Relaxed point defects in Ba2HfTiO6 (Fm-3m)

Each is one defect in a periodic cell, named by the atoms that it adds and removes. Nearby atoms may have rearranged, and its site needn't be the most stable one. Unless it was free, the lattice is the bulk crystal's, which may come from another functional.

Ba in place of one Hf atom (Ba13Hf5O36Ti6, charge -2), loosely relaxed in r2SCAN:
60
Lattice="8.1643 4.0821 -4.0821 4.0821 -8.1643 -4.0821 -4.0821 -4.0821 -8.1643" pbc="T T T"
Ba 6.123 -6.122 -14.285
Hf 4.08 -8.19 -12.268
O 4.121 -6.15 -12.264
O 6.105 -4.169 -12.259
O 4.136 -2.392 -12.292
O 6.163 -8.154 -12.193
O 2.005 -8.102 -12.228
O 8.195 -6.143 -12.157
Ti 4.081 -4.176 -12.246
Hf 8.162 -4.088 -12.244
Ba 4.071 -0.022 -12.241
Ba 2.042 -10.208 -10.199
O 4.056 -8.185 -10.226
O -0.034 -8.09 -10.224
Ba 2.043 -6.135 -10.214
Ba 6.119 -6.132 -10.211
O 0.091 -4.065 -10.165
O 4.079 -4.126 -10.242
O 8.095 -4.058 -10.173
Ba 2.054 -2.044 -10.197
Ba 6.118 -2.043 -10.207
O 4.122 0.044 -9.861
O 2.063 -8.185 -8.244
Ti 4.08 -8.17 -8.246
O 4.076 -6.157 -8.22
Ti 0.08 -4.096 -8.151
O 2.057 -4.075 -8.165
Hf 4.08 -4.086 -8.162
O 6.101 -4.079 -8.167
Ti 8.073 -4.078 -8.172
O -1.704 -4.039 -8.184
O 0.097 -2.079 -8.182
O 8.066 -2.067 -8.194
Hf 8.162 -0.005 -8.16
O 0.069 -6.093 -8.136
O 8.093 -6.081 -8.147
O 9.858 -4.043 -8.131
O 4.086 -2.003 -8.119
Ti 4.083 0.001 -8.076
O 6.102 0.027 -8.077
O 4.049 -8.169 -6.459
O 0.072 -4.107 -6.151
O 8.068 -4.106 -6.16
Ba 2.046 -6.128 -6.117
Ba 6.1 -6.124 -6.12
O 4.076 -4.034 -6.087
Ba 2.045 -2.037 -6.111
Ba 6.118 -2.04 -6.111
O 8.195 -0.09 -6.103
O 4.113 0.019 -6.096
Ba 6.122 2.04 -6.131
O 4.089 -5.792 -4.062
O 2.065 -4.02 -4.061
Ti 4.078 -4.005 -4.076
O -0.02 -2.02 -4.15
O 4.051 -2.019 -4.062
O 6.164 -0.051 -4.094
O 2.005 -0.008 -4.131
Hf 4.082 0.02 -4.055
Ba 2.042 -2.049 -2.039

Hf in place of one O atom (Ba12Hf7O35Ti6, charge +2), loosely relaxed in r2SCAN:
60
Lattice="8.1643 4.0821 -4.0821 4.0821 -8.1643 -4.0821 -4.0821 -4.0821 -8.1643" pbc="T T T"
Ba 6.114 -6.092 -14.303
Hf 4.1 -8.122 -12.251
O 6.165 -8.116 -12.274
O 8.122 -6.139 -12.251
O 4.161 -5.987 -12.267
O 2.001 -8.126 -12.243
Ti 4.124 -4.029 -12.182
O 6.143 -3.793 -12.216
O 4.344 -1.966 -12.167
O -0.059 -8.218 -10.308
Ba 2.066 -6.121 -10.265
O 0.099 -3.936 -10.266
Ba 2.03 -10.213 -10.221
O 4.097 -8.104 -10.178
Ba 6.125 -6.095 -10.186
O 4.066 -4.084 -10.214
O 8.151 -4.014 -10.175
Ba 2.119 -1.985 -10.22
O 4.166 0.008 -10.173
Ba 5.944 -2.279 -9.407
O 0.083 -6.094 -8.495
Ti 0.151 -3.905 -8.405
Hf 0.032 -8.198 -8.197
O 2.08 -8.184 -8.213
Ti 4.052 -8.14 -8.219
O 8.198 -6.061 -8.219
Ti 4.033 0.046 -8.162
O 4.033 -6.203 -8.146
O 10.158 -4.151 -8.133
Ti 8.185 -4.141 -8.115
O 8.174 -2.089 -8.095
O 0.007 -2.02 -8.131
O 6.05 -0.002 -8.081
Hf 8.114 -0.023 -8.109
Hf 3.999 -4.183 -8.048
O 6.145 -4.238 -8.022
O 2.011 -4.142 -8.031
O 3.953 -2.018 -8.035
Hf -1.671 -5.573 -7.739
O -0.541 -4.441 -6.441
O 4.049 -8.197 -6.203
O 8.186 -4.083 -6.154
O 4.063 0.055 -6.19
Ba 6.129 2.053 -6.162
Ba 1.939 -6.133 -6.126
Ba 6.12 -6.132 -6.142
Ba 2.054 -1.983 -6.135
O 8.218 0.079 -6.111
O 4.091 -4.108 -6.04
Ba 6.132 -2.021 -6.005
Hf 3.981 -8.067 -4.158
O 2.016 -4.09 -4.223
O -0.026 -2.044 -4.22
Hf 4.106 0.051 -4.156
O 4.111 -6.075 -4.126
Ti 4.119 -4.081 -4.094
O 4.112 -2.051 -4.107
O 2.019 0.026 -4.104
O 6.244 0.095 -4.131
Ba 2.008 -2.073 -2.427

Hf in place of one O atom (Ba12Hf7O35Ti6, charge +4), loosely relaxed in r2SCAN:
60
Lattice="8.1643 4.0821 -4.0821 4.0821 -8.1643 -4.0821 -4.0821 -4.0821 -8.1643" pbc="T T T"
Ba 6.113 -6.089 -14.307
O 2.012 -8.123 -12.251
O 6.175 -8.127 -12.284
O 8.119 -6.161 -12.255
O 4.167 -5.981 -12.262
Hf 4.102 -8.108 -12.245
Ti 4.099 -4.072 -12.176
O 6.152 -3.786 -12.21
O 4.42 -1.928 -12.188
O -0.048 -8.236 -10.313
Ba 2.063 -6.134 -10.258
Ba 2.04 -10.218 -10.207
O 4.103 -8.113 -10.182
Ba 6.123 -6.089 -10.174
O 4.07 -4.069 -10.222
O 8.132 -4.005 -10.179
O 0.123 -3.919 -10.242
Ba 2.146 -1.962 -10.232
O 4.208 -0.008 -10.212
Ba 5.925 -2.236 -9.377
O 0.015 -6.097 -8.544
Ti 0.172 -3.848 -8.4
Hf 0.049 -8.242 -8.199
O 2.079 -8.166 -8.213
Ti 4.054 -8.152 -8.209
O 4.028 -6.2 -8.15
O 8.212 -6.04 -8.211
O 10.157 -4.089 -8.159
O 1.977 -4.136 -8.051
Ti 8.154 -4.148 -8.105
O 8.148 -2.087 -8.091
O -0.018 -2.046 -8.128
O 6.048 0.014 -8.086
Hf 8.12 -0.023 -8.067
Ti 4.032 0.053 -8.13
Hf 3.999 -4.191 -8.04
O 6.148 -4.221 -8.012
O 3.94 -2.02 -8.023
Hf -1.685 -5.704 -7.76
O -0.582 -4.481 -6.546
O 4.059 -8.196 -6.207
O 8.198 -4.095 -6.157
O 4.076 0.055 -6.186
Ba 6.133 2.057 -6.158
Ba 1.927 -6.133 -6.121
Ba 6.104 -6.133 -6.145
Ba 2.065 -1.981 -6.11
O 8.221 0.078 -6.096
O 4.077 -4.113 -6.044
Ba 6.117 -2.031 -5.994
O 2.019 -4.094 -4.215
O -0.026 -2.03 -4.212
Hf 3.939 -8.062 -4.15
O 4.145 -6.076 -4.128
Ti 4.123 -4.099 -4.086
O 4.12 -2.04 -4.099
O 2.026 0.042 -4.104
Hf 4.102 0.047 -4.143
O 6.271 0.123 -4.119
Ba 2.01 -2.077 -2.447

Hf in place of one O atom (Ba12Hf7O35Ti6, charge +3, atomic moments summing to 0.9 μB), loosely relaxed in r2SCAN:
60
Lattice="8.1643 4.0821 -4.0821 4.0821 -8.1643 -4.0821 -4.0821 -4.0821 -8.1643" pbc="T T T"
Ba 6.109 -6.09 -14.303
Hf 4.102 -8.12 -12.252
O 6.176 -8.118 -12.279
O 8.121 -6.151 -12.254
O 4.173 -5.977 -12.265
O 2.005 -8.117 -12.245
Ti 4.109 -4.05 -12.179
O 6.144 -3.772 -12.208
O 4.379 -1.954 -12.163
O -0.061 -8.224 -10.309
Ba 2.064 -6.126 -10.257
O 0.105 -3.936 -10.256
Ba 2.032 -10.214 -10.217
O 4.097 -8.104 -10.178
Ba 6.127 -6.1 -10.185
O 4.067 -4.083 -10.216
O 8.149 -4.022 -10.169
Ba 2.13 -1.977 -10.223
O 4.176 -0.002 -10.185
Ba 5.943 -2.267 -9.419
O 0.062 -6.1 -8.512
Ti 0.162 -3.875 -8.4
Hf 0.028 -8.211 -8.192
O 2.081 -8.176 -8.212
Ti 4.05 -8.147 -8.216
O 8.2 -6.051 -8.212
Ti 4.035 0.046 -8.159
O 4.04 -6.209 -8.145
Ti 8.177 -4.149 -8.112
O 10.155 -4.121 -8.144
O 8.157 -2.095 -8.1
O 0.009 -2.011 -8.129
O 6.045 -0.003 -8.088
Hf 8.108 -0.027 -8.107
Hf 3.994 -4.192 -8.038
O 6.154 -4.224 -8.018
O 2.004 -4.138 -8.033
O 3.956 -2.022 -8.03
Hf -1.672 -5.598 -7.757
O -0.566 -4.442 -6.479
O 4.044 -8.2 -6.203
O 8.192 -4.084 -6.159
O 4.074 0.05 -6.189
Ba 6.125 2.049 -6.166
Ba 1.935 -6.132 -6.128
Ba 6.11 -6.137 -6.138
Ba 2.063 -1.98 -6.131
O 8.215 0.076 -6.114
O 4.09 -4.114 -6.038
Ba 6.126 -2.023 -5.998
Hf 3.969 -8.073 -4.157
O 2.02 -4.087 -4.221
O -0.024 -2.037 -4.219
O 4.122 -6.076 -4.122
Ti 4.12 -4.088 -4.086
O 4.111 -2.05 -4.102
O 2.021 0.027 -4.107
Hf 4.1 0.047 -4.147
O 6.262 0.116 -4.124
Ba 1.996 -2.078 -2.429

Hf in place of one O atom (Ba12Hf7O35Ti6, charge +5, atomic moments summing to 0.6 μB), loosely relaxed in r2SCAN:
60
Lattice="8.1643 4.0821 -4.0821 4.0821 -8.1643 -4.0821 -4.0821 -4.0821 -8.1643" pbc="T T T"
Ba 6.116 -6.087 -14.281
O 2.017 -8.132 -12.252
O 6.18 -8.131 -12.271
O 8.131 -6.166 -12.251
Hf 4.103 -8.124 -12.239
O 4.157 -5.989 -12.242
O 6.165 -3.798 -12.179
O 4.385 -1.931 -12.221
Ti 4.059 -4.1 -12.147
O -0.041 -8.248 -10.312
Ba 2.067 -6.157 -10.252
Ba 2.054 -10.216 -10.196
O 4.103 -8.12 -10.177
Ba 6.135 -6.085 -10.176
O 4.075 -4.054 -10.219
O 0.037 -3.952 -10.213
O 8.135 -3.981 -10.187
Ba 2.132 -1.954 -10.221
O 4.176 -0.008 -10.207
Ba 5.931 -2.164 -9.417
O 0.011 -6.113 -8.573
Ti 0.224 -3.881 -8.378
Hf 0.09 -8.257 -8.195
O 2.099 -8.169 -8.194
Ti 4.073 -8.143 -8.205
O 4.035 -6.191 -8.156
O 8.211 -6.028 -8.198
O 10.143 -4.065 -8.161
Hf 12.062 -3.976 -8.209
O 1.983 -4.112 -8.06
Ti 8.141 -4.134 -8.105
O 0.004 -2.07 -8.142
O 8.146 -2.064 -8.117
O 6.068 0.03 -8.093
Ti 4.028 0.059 -8.118
Hf 4.038 -4.181 -8.039
O 6.148 -4.192 -8.024
O 3.966 -2.02 -8.02
Hf 8.128 -0.014 -7.99
Hf -1.753 -5.837 -7.855
O -0.744 -4.446 -6.762
O 4.097 -8.186 -6.186
O 8.197 -4.078 -6.16
O 4.088 0.057 -6.179
Ba 1.959 -6.131 -6.11
Ba 6.106 -6.121 -6.144
Ba 2.076 -1.977 -6.113
O 8.226 0.078 -6.05
Ba 6.138 2.069 -6.136
O 4.076 -4.118 -6.044
Ba 6.113 -2.045 -5.991
O 2.023 -4.096 -4.203
O -0.012 -2.029 -4.197
O 4.17 -6.089 -4.122
Ti 4.136 -4.111 -4.08
O 4.128 -2.039 -4.104
O 2.028 0.046 -4.116
Hf 4.103 0.056 -4.137
O 6.256 0.113 -4.085
Ba 2.034 -2.063 -2.491

Hf in place of one Ba atom (Ba11Hf7O36Ti6, charge +2), loosely relaxed in r2SCAN:
60
Lattice="8.1643 4.0821 -4.0821 4.0821 -8.1643 -4.0821 -4.0821 -4.0821 -8.1643" pbc="T T T"
Ba 6.103 -6.148 -14.296
Hf 4.068 -8.156 -12.256
O 1.955 -8.081 -12.251
Hf 8.167 -4.156 -12.304
O 6.063 -4.044 -12.273
O 4.029 -2.093 -12.251
Hf 0.018 -12.221 -12.202
O 6.146 -8.264 -12.229
O 7.941 -6.186 -12.238
O 4.101 -6.113 -12.205
Ti 4.086 -4.048 -12.207
O -0.089 -8.131 -10.285
O 4.079 -4.084 -10.259
Ba 2.019 -6.131 -10.227
Ba 6.12 -6.106 -10.219
O 8.21 -4.094 -10.211
Ba 2.054 -2.039 -10.223
Ba 6.127 -2.034 -10.227
O 4.002 -0.021 -10.176
O 3.976 -8.347 -10.147
O -0.02 -3.995 -10.121
O 2.059 -8.628 -8.483
O 6.129 0.476 -8.482
O 3.949 -6.206 -8.203
O 8.189 -6.072 -8.191
O -2.026 -4.197 -8.214
O 6.161 -4.155 -8.194
Ti -0.027 -4.124 -8.191
Ti 8.169 -4.144 -8.208
Hf 4.095 -4.029 -8.162
O 10.135 -4.042 -8.176
O 8.058 -2.09 -8.185
O 4.213 -1.967 -8.18
Ti 4.058 0.078 -8.23
Ti 4.166 -8.066 -8.107
O 0.086 -6.071 -8.137
O 1.956 -3.968 -8.147
Hf 8.213 -0.096 -8.105
O -0.359 -2.062 -7.811
O 4.003 -8.187 -6.232
O 4.161 0.006 -6.196
Ba 2.046 -6.098 -6.09
Ba 6.127 -6.098 -6.071
O 8.151 -4.16 -6.14
O 4.089 -4.091 -6.109
O -0.117 -3.913 -6.135
Ba 6.124 -2.079 -6.089
Ba 2.199 -2.05 -6.135
O 8.097 0.004 -6.096
Ba 6.117 2.033 -6.127
Hf -1.197 -2.029 -5.783
O 0.107 -2.024 -4.261
O 4.103 -6.079 -4.112
O 2.054 -4.143 -4.124
O 4.03 -2.047 -4.072
Hf 4.12 -0.003 -4.103
O 6.16 -0.03 -4.053
O 1.966 0.07 -4.101
Ti 4.133 -4.138 -4.029
Ba 2.047 -2.065 -2.053

Ti in place of one O atom (Ba12Hf6O35Ti7, charge +2, atomic moments summing to 1.8 μB), loosely relaxed in r2SCAN:
60
Lattice="8.1643 4.0821 -4.0821 4.0821 -8.1643 -4.0821 -4.0821 -4.0821 -8.1643" pbc="T T T"
Ba 6.113 -6.097 -14.308
Hf 4.09 -8.116 -12.251
O 6.161 -8.119 -12.266
O 4.131 -5.995 -12.275
Hf 8.164 -4.11 -12.262
O 1.999 -8.124 -12.25
O 8.141 -6.157 -12.245
Ti 4.133 -4.068 -12.208
O 6.111 -3.947 -12.219
O 4.465 -1.931 -12.171
O -0.056 -8.215 -10.307
O 0.099 -3.947 -10.251
Ba 2.028 -10.201 -10.208
O 4.089 -8.11 -10.178
Ba 2.052 -6.12 -10.247
Ba 6.123 -6.112 -10.188
O 4.058 -4.083 -10.232
O 8.147 -4.033 -10.164
Ba 2.113 -1.991 -10.222
O 4.138 0.015 -10.168
Ba 5.952 -2.27 -9.541
O 0.046 -6.104 -8.44
Ti 0.119 -3.894 -8.356
O 2.079 -8.165 -8.2
Ti 4.048 -8.15 -8.206
O 4.047 -6.197 -8.151
O 8.189 -6.053 -8.21
O 10.164 -4.127 -8.155
Ti 4.042 0.046 -8.158
Hf 4.011 -4.164 -8.061
O 2.015 -4.132 -8.057
Ti 8.154 -4.142 -8.115
O 8.158 -2.105 -8.098
O -0.006 -2.016 -8.148
O 3.973 -2.016 -8.057
O 6.044 -0.014 -8.097
Hf 8.114 -0.027 -8.148
O 6.164 -4.202 -8.045
Ti -1.627 -5.475 -7.75
O -0.447 -4.371 -6.392
O 4.056 -8.193 -6.199
O 8.189 -4.089 -6.161
O 4.067 0.043 -6.185
Ba 6.126 2.053 -6.171
Ba 1.937 -6.131 -6.134
Ba 6.102 -6.129 -6.146
Ba 2.053 -1.991 -6.124
O 8.201 0.067 -6.123
O 4.092 -4.104 -6.05
Ba 6.115 -2.021 -6.04
O 2.029 -4.098 -4.219
O -0.029 -2.029 -4.207
Hf 3.978 -8.088 -4.136
O 4.117 -6.075 -4.118
Ti 4.106 -4.083 -4.088
O 4.109 -2.057 -4.101
O 2.009 0.022 -4.102
Hf 4.106 0.038 -4.138
O 6.245 0.126 -4.129
Ba 2.003 -2.082 -2.362

Ti in place of one O atom (Ba12Hf6O35Ti7, charge +4), loosely relaxed in r2SCAN:
60
Lattice="8.1643 4.0821 -4.0821 4.0821 -8.1643 -4.0821 -4.0821 -4.0821 -8.1643" pbc="T T T"
Ba 6.102 -6.086 -14.299
O 1.991 -8.112 -12.254
Hf 4.074 -8.118 -12.255
O 8.156 -6.194 -12.25
O 6.109 -3.957 -12.273
O 4.818 -1.691 -12.344
O 6.155 -8.16 -12.227
O 4.112 -6.012 -12.226
Ti 4.119 -4.18 -12.229
Hf 8.158 -4.184 -12.213
O 4.118 -3.992 -10.283
Ba 2.023 -10.154 -10.157
O -0.024 -8.116 -10.245
O 4.037 -8.122 -10.178
Ba 1.988 -6.119 -10.179
Ba 6.122 -6.143 -10.182
Ba 2.062 -1.994 -10.204
O 4.064 -0.01 -10.169
O 8.141 -4.19 -10.1
Ba 6.065 -2.126 -9.94
O -0.496 -4.405 -9.808
Ti -1.477 -5.546 -8.599
O 2.06 -8.139 -8.162
Ti 4.017 -8.109 -8.208
O 4.056 -6.153 -8.208
O 10.167 -4.153 -8.16
O 2.024 -4.075 -8.234
Hf 12.086 -3.965 -8.192
O 8.142 -2.12 -8.166
O -0.061 -2.035 -8.193
Hf 8.066 -0.088 -8.173
Ti 4.05 -0.008 -8.22
O 6.031 -0.034 -8.166
Hf 4.082 -4.099 -8.14
O 6.162 -4.113 -8.124
Ti 8.108 -4.136 -8.14
O 4.053 -1.992 -8.127
O 8.147 -6.113 -8.017
O 0.055 -6.133 -7.858
Ti 0.198 -3.829 -7.948
O 4.106 -8.101 -6.174
Ba 6.096 -6.105 -6.169
Ba 2.045 -6.131 -6.099
O 4.075 -4.092 -6.081
O -0.01 -3.982 -6.129
O 8.179 -4.041 -6.149
Ba 2.096 -1.966 -6.147
Ba 6.101 -2.047 -6.104
O 4.099 0.036 -6.122
O 8.113 0.029 -6.06
Ba 6.113 2.031 -6.149
O 2.053 -4.189 -4.166
O -0.134 -1.997 -4.163
Hf 4.076 0.013 -4.162
O 4.199 -6.074 -4.055
Ti 4.143 -4.081 -4.093
O 4.097 -2.069 -4.105
O 1.987 0.006 -4.142
O 6.193 0.107 -3.997
Ba 1.826 -2.22 -2.702

Ti in place of one O atom (Ba12Hf6O35Ti7, charge +3, atomic moments summing to 0.9 μB), loosely relaxed in r2SCAN:
60
Lattice="8.1643 4.0821 -4.0821 4.0821 -8.1643 -4.0821 -4.0821 -4.0821 -8.1643" pbc="T T T"
Ba 6.115 -6.1 -14.307
O 2.008 -8.118 -12.251
O 6.167 -8.127 -12.264
O 4.161 -5.979 -12.266
Hf 8.17 -4.117 -12.263
Hf 4.093 -8.132 -12.249
O 8.128 -6.152 -12.24
Ti 4.121 -4.076 -12.172
O 6.136 -3.842 -12.21
O 4.49 -1.912 -12.141
O -0.051 -8.228 -10.309
Ba 2.058 -6.134 -10.253
Ba 2.03 -10.198 -10.2
O 4.091 -8.114 -10.179
Ba 6.122 -6.112 -10.177
O 4.054 -4.089 -10.226
O 8.15 -4.027 -10.162
O 0.082 -3.943 -10.247
Ba 2.109 -1.983 -10.218
O 4.136 0.028 -10.163
Ba 5.921 -2.249 -9.558
O 0.046 -6.099 -8.496
Ti 0.152 -3.906 -8.379
O 2.082 -8.167 -8.199
Ti 4.044 -8.149 -8.204
O 8.19 -6.042 -8.202
O 10.168 -4.119 -8.156
Hf 12.129 -4.016 -8.211
Ti 4.035 0.054 -8.156
O 4.046 -6.201 -8.146
Ti 8.145 -4.139 -8.123
O 8.15 -2.088 -8.125
O -0.012 -2.038 -8.143
O 3.973 -2.027 -8.054
O 6.048 -0.001 -8.112
Hf 8.111 -0.027 -8.077
Hf 4.009 -4.167 -8.047
O 6.154 -4.187 -8.044
O 2 -4.14 -8.038
Ti -1.61 -5.558 -7.779
O -0.591 -4.414 -6.543
O 4.067 -8.204 -6.193
Ba 6.105 -6.128 -6.152
O 8.19 -4.078 -6.161
O 4.08 0.045 -6.183
Ba 6.116 2.056 -6.164
Ba 1.948 -6.142 -6.116
Ba 2.066 -1.981 -6.117
O 8.206 0.075 -6.107
O 4.088 -4.114 -6.046
Ba 6.111 -2.031 -6.036
O 2.026 -4.094 -4.211
O -0.021 -2.037 -4.209
O 4.154 -6.085 -4.119
Ti 4.113 -4.098 -4.081
O 4.117 -2.05 -4.096
O 2.02 0.026 -4.103
Hf 4.1 0.036 -4.142
O 6.266 0.138 -4.118
Ba 2.003 -2.079 -2.376

Ti in place of one O atom (Ba12Hf6O35Ti7, charge +5, atomic moments summing to 0.9 μB), relaxed in r2SCAN:
60
Lattice="8.1643 4.0821 -4.0821 4.0821 -8.1643 -4.0821 -4.0821 -4.0821 -8.1643" pbc="T T T"
Ba 6.144 -6.074 -14.312
O 2.034 -8.154 -12.301
Hf 4.123 -8.172 -12.288
O 6.203 -8.146 -12.295
O 4.112 -6.051 -12.27
O 8.181 -6.146 -12.307
O 6.15 -3.937 -12.269
O 4.243 -2.009 -12.251
Ti 3.994 -4.18 -12.224
O 0.036 -8.137 -10.309
Ba 2.072 -6.18 -10.253
O 4.127 -4.062 -10.288
Ba 2.076 -10.179 -10.208
O 4.117 -8.151 -10.213
Ba 6.13 -6.064 -10.243
O 8.203 -4.07 -10.18
Ba 2.147 -1.98 -10.237
O 4.156 0.019 -10.207
Ba 6.16 -2.076 -9.626
O -0.093 -6.042 -8.281
O -1.923 -4.185 -8.328
O 1.925 -4.124 -8.294
O 0.004 -2.151 -8.264
Ti 4.077 0.047 -8.284
Hf 0.113 -8.233 -8.179
O 2.125 -8.126 -8.214
Ti 4.079 -8.095 -8.233
O 4.073 -6.167 -8.217
Ti -2.037 -6.131 -8.219
Hf 4.074 -4.109 -8.163
O 10.215 -4.07 -8.189
O 4.051 -2 -8.155
O 6.112 0.042 -8.155
O 8.254 -6.077 -8.094
O 6.177 -4.137 -8.126
Ti 8.229 -4.12 -8.134
O 8.225 -2.073 -8.112
Hf 8.183 0.009 -8.075
Ti 0.087 -4.007 -7.928
O 4.14 0.077 -6.278
O 4.122 -8.14 -6.227
Ba 6.12 -6.077 -6.195
O 0.02 -4.081 -6.158
O 8.221 -4.078 -6.19
Ba 2.101 -1.998 -6.203
Ba 6.215 2.095 -6.181
Ba 2.053 -6.122 -6.109
O 4.074 -4.08 -6.113
Ba 6.146 -2.092 -6.116
O 8.201 0.06 -6.046
Hf 4.141 0.076 -4.394
Hf 4.047 -8.051 -4.156
O 2.115 -4.09 -4.159
O 0.009 -1.976 -4.17
O 4.153 -6.047 -4.121
Ti 4.159 -4.117 -4.109
O 4.192 -1.96 -4.12
O 2.108 0.099 -4.142
O 6.199 0.064 -4.032
Ba 2.091 -2.004 -2.712

Ti in place of one Ba atom (Ba11Hf6O36Ti7, charge +2), loosely relaxed in r2SCAN:
60
Lattice="8.1643 4.0821 -4.0821 4.0821 -8.1643 -4.0821 -4.0821 -4.0821 -8.1643" pbc="T T T"
Ba 6.13 -6.15 -14.28
Hf 4.063 -8.215 -12.301
O 1.966 -8.13 -12.313
O 7.973 -6.17 -12.252
O 6.064 -4.064 -12.256
O 4.064 -2.086 -12.281
Hf 0.043 -12.199 -12.173
O 6.142 -8.207 -12.208
Ti 4.089 -4.074 -12.196
O 4.087 -6.14 -12.149
O -0.067 -8.112 -10.287
O 4.075 -4.061 -10.269
O 3.845 -8.689 -10.195
Ba 2.007 -6.155 -10.241
Ba 6.133 -6.096 -10.226
O -0.019 -4.152 -10.187
O 8.195 -4.128 -10.191
Ba 2.063 -2.027 -10.236
Ba 6.125 -2 -10.247
O 4.033 -0.028 -10.161
O 0.004 -2.116 -8.399
O 2.083 -8.575 -8.346
O 3.974 -6.227 -8.281
O -1.996 -4.146 -8.25
Ti -0.029 -4.012 -8.306
O 8.062 -2.067 -8.277
O 6.108 0.45 -8.317
Hf -0.001 -8.191 -8.204
O 6.158 -4.14 -8.202
Ti 8.166 -4.142 -8.204
Hf 4.084 -4.016 -8.17
O 10.147 -4.049 -8.174
O 4.18 -1.972 -8.168
Ti 4.067 0.108 -8.202
O 0.066 -6.097 -8.095
O 8.167 -6.084 -8.146
O 1.967 -4.059 -8.138
Hf 8.213 -0.117 -8.063
Ti 4.155 -8.047 -8.043
O 4.035 -8.104 -6.207
O 8.154 -4.04 -6.189
Ba 2.139 -2.064 -6.159
O 4.136 0.023 -6.197
Ba 2.039 -6.103 -6.11
Ba 6.121 -6.078 -6.121
O 4.081 -4.126 -6.128
O -0.268 -3.531 -6.078
Ba 6.111 -2.082 -6.108
O 8.127 -0.064 -6.079
Ba 6.116 2.041 -6.035
Ti -1.204 -2.015 -5.369
O 2.025 -4.112 -4.158
O 4.056 -6.07 -4.11
O 4.046 -2.079 -4.128
O 1.94 0.022 -4.148
Hf 4.11 -0.034 -4.132
O 6.156 -0.032 -4.071
Ti 4.148 -4.145 -4.046
O 0.024 -2.008 -4.003
Ba 2.06 -2.074 -2.026

Ti in place of one Ba atom (Ba11Hf6O36Ti7, charge +1, atomic moments summing to 0.9 μB), loosely relaxed in r2SCAN:
60
Lattice="8.1643 4.0821 -4.0821 4.0821 -8.1643 -4.0821 -4.0821 -4.0821 -8.1643" pbc="T T T"
Ba 6.119 -6.143 -14.285
Hf 4.062 -8.198 -12.256
O 1.962 -8.125 -12.303
O 6.067 -4.069 -12.256
Hf 8.146 -4.112 -12.285
O 4.06 -2.09 -12.274
Hf 0.032 -12.21 -12.187
O 6.138 -8.203 -12.224
O 7.995 -6.181 -12.249
O 4.082 -6.117 -12.176
Ti 4.082 -4.075 -12.215
O -0.075 -8.116 -10.287
O 4.074 -4.069 -10.266
O 3.953 -8.517 -10.179
Ba 2.011 -6.149 -10.224
Ba 6.137 -6.11 -10.23
O -0.012 -4.124 -10.17
O 8.203 -4.127 -10.197
Ba 2.049 -2.026 -10.211
Ba 6.124 -1.996 -10.23
O 4.02 -0.042 -10.169
O 2.073 -8.597 -8.408
O 3.986 -6.231 -8.267
O -2.005 -4.15 -8.256
O -0.013 -2.105 -8.341
O 8.081 -2.062 -8.259
O 6.076 0.306 -8.288
O 8.177 -6.076 -8.154
O 6.161 -4.137 -8.208
Ti 8.166 -4.128 -8.191
O 10.15 -4.055 -8.179
Ti -0.04 -3.997 -8.216
Hf 4.074 -4.032 -8.166
O 4.156 -1.992 -8.167
Ti 4.094 0.092 -8.206
Ti 4.182 -8.099 -8.087
O 0.063 -6.108 -8.098
O 1.968 -4.06 -8.131
Hf 8.195 -0.058 -8.113
O 4.023 -8.129 -6.216
O 8.15 -4.045 -6.192
O 4.122 0.017 -6.185
Ba 2.039 -6.104 -6.11
Ba 6.127 -6.083 -6.105
O 4.085 -4.126 -6.121
O -0.242 -3.655 -6.128
Ba 6.113 -2.07 -6.116
Ba 2.115 -2.05 -6.14
O 8.131 -0.05 -6.08
Ba 6.127 2.035 -6.071
Ti -1.316 -1.957 -5.454
O 2.042 -4.111 -4.156
O 4.05 -6.075 -4.121
O 4.054 -2.075 -4.117
O 1.98 0.041 -4.114
Hf 4.114 -0.027 -4.103
O 6.166 -0.018 -4.073
Ti 4.139 -4.139 -4.046
O 0.048 -2.003 -4.032
Ba 2.054 -2.064 -2.035
